Relaxed surfaces of La15Al16O48 (R32)

Miller indices refer to the conventional cell with roughly a = 10.7 Å, c = 26.2 Å. A slab's termination, or an adsorbate's site, needn't be the most stable one. Unless it was free, the lattice is the bulk crystal's, which may come from another functional.

A (01-12) slab (32 Al, 30 La and 96 O atoms, net moment 1.2 μB), relaxed in r2SCAN with the first 55 atoms held:
158
Lattice="10.7073 0 0 0 10.7092 0 0 0 30.7935" pbc="T T F"
La 0.002 0 13.533
O 2.68 0.054 13.533
O 8.031 0.054 13.533
O 0.002 2.629 13.533
O 5.356 2.558 13.533
La 2.744 2.743 13.533
La 7.967 2.743 13.533
La 0.002 5.353 13.533
O 2.59 5.392 13.533
O 8.121 5.392 13.533
O 0.002 7.981 13.533
La 2.744 7.966 13.534
La 7.967 7.966 13.533
O 5.356 8.088 13.533
La 5.356 10.706 13.533
Al 2.672 0.003 15.421
Al 8.04 0 15.421
Al 0.004 2.669 15.423
Al 5.356 2.714 15.401
O 1.315 4.039 15.402
O 9.356 3.994 15.4
Al 2.716 5.355 15.4
Al 7.996 5.354 15.4
Al 0.001 8.038 15.419
Al 5.356 7.995 15.4
O 9.344 9.343 15.389
O 1.317 9.395 15.392
O 3.996 9.355 15.399
O 6.671 9.396 15.401
O 4.044 1.314 15.462
O 9.398 1.312 15.465
O 1.366 1.364 15.462
O 6.713 1.355 15.46
O 3.955 3.953 15.462
O 6.722 3.988 15.466
O 1.357 6.712 15.46
O 3.992 6.719 15.515
O 9.396 6.667 15.462
O 6.754 6.753 15.51
La 5.356 5.354 17.227
La 5.356 0 17.319
O 0.003 2.728 17.32
La 2.68 2.678 17.32
O 5.357 2.714 17.324
La 8.032 2.679 17.317
O 2.673 5.313 17.321
O 8.04 5.313 17.321
La 0.003 5.355 17.319
La 2.679 8.032 17.318
La 8.035 8.033 17.321
O 0.002 8.069 17.314
O 5.357 8.083 17.318
O 2.687 10.668 17.317
O 8.026 10.667 17.317
La 0.003 0 17.412
O 1.336 4.012 7.602
O 6.709 3.996 7.652
O 4.11 9.327 7.705
O 9.262 9.406 7.694
O 6.858 1.083 7.807
O 9.539 1.634 7.78
O 3.834 6.396 7.804
O 6.523 6.94 7.797
Al 8.427 0.259 7.899
O 4.159 1.464 7.869
Al 5.71 2.426 7.882
Al 0.367 2.535 7.925
Al 2.302 5.492 7.935
Al 7.656 5.592 7.888
O 9.212 6.562 7.882
Al 4.954 7.761 7.911
Al 10.601 8.11 7.921
Al 2.771 10.622 7.918
O 1.539 1.262 8.002
O 1.121 6.761 8.011
O 1.327 9.371 7.967
O 5.436 2.791 9.646
O 0.03 2.892 9.673
O 2.615 5.131 9.677
O 7.948 5.225 9.651
O 5.244 8.112 9.683
La 8.009 8.055 9.74
O 8.16 10.643 9.686
La 0.114 10.677 9.749
La 2.787 2.612 9.76
La 10.595 5.426 9.778
La 2.565 8.049 9.76
O 10.519 8.152 9.757
O 2.85 10.596 9.753
La 5.352 10.669 9.761
La 8.071 2.705 9.852
La 5.296 5.337 9.975
O 1.381 1.34 11.494
O 4.079 1.323 11.547
O 6.732 1.343 11.519
O 9.408 1.366 11.547
O 1.263 6.674 11.494
O 3.911 6.721 11.484
O 6.681 6.72 11.466
O 9.291 6.713 11.546
Al 8.064 0.002 11.649
Al 0.033 2.705 11.649
O 3.987 3.953 11.551
O 6.745 3.959 11.608
O 9.362 4.035 11.613
O 1.341 9.367 11.602
O 6.701 9.374 11.561
Al 5.38 2.713 11.704
O 1.339 4.007 11.719
Al 2.674 5.319 11.679
Al 7.949 5.359 11.71
Al 5.318 7.991 11.683
Al 10.654 8.046 11.669
O 4.025 9.363 11.709
O 9.374 9.396 11.735
Al 2.723 10.694 11.666
O 1.434 1.407 19.142
O 9.383 1.363 19.13
O 4.09 6.582 19.131
O 1.391 6.745 19.144
Al 8.069 0.015 19.23
O 4.076 1.308 19.18
O 6.741 1.419 19.225
Al 0.027 2.651 19.226
Al 5.365 2.676 19.198
O 1.285 4.077 19.225
Al 2.661 5.352 19.229
Al 8.001 5.37 19.188
O 9.433 6.607 19.165
Al 5.341 8 19.22
Al 10.697 8.052 19.23
O 3.979 9.305 19.21
O 9.284 9.286 19.196
O 1.359 9.35 19.226
Al 2.678 10.694 19.234
O 9.28 3.989 19.332
O 6.589 4.126 19.301
O 6.776 6.777 19.298
O 6.628 9.41 19.324
O 3.943 3.92 19.401
La 2.516 2.45 21.039
La 0.004 5.354 20.981
La 5.207 5.381 21.021
La 2.507 8.133 20.977
O 7.99 0.097 21.125
La 8.348 2.408 21.087
O 5.034 7.871 21.146
La 8.197 8.291 21.122
La 5.387 10.553 21.092
O 2.91 0.035 21.166
O 5.547 2.495 21.247
O 0.091 2.786 21.154
O 2.601 5.559 21.168
O 7.928 5.624 21.248
O 0.002 7.787 21.167
O 4.624 3.22 22.151
O 8.593 4.678 22.151
O 6.483 9.056 22.558
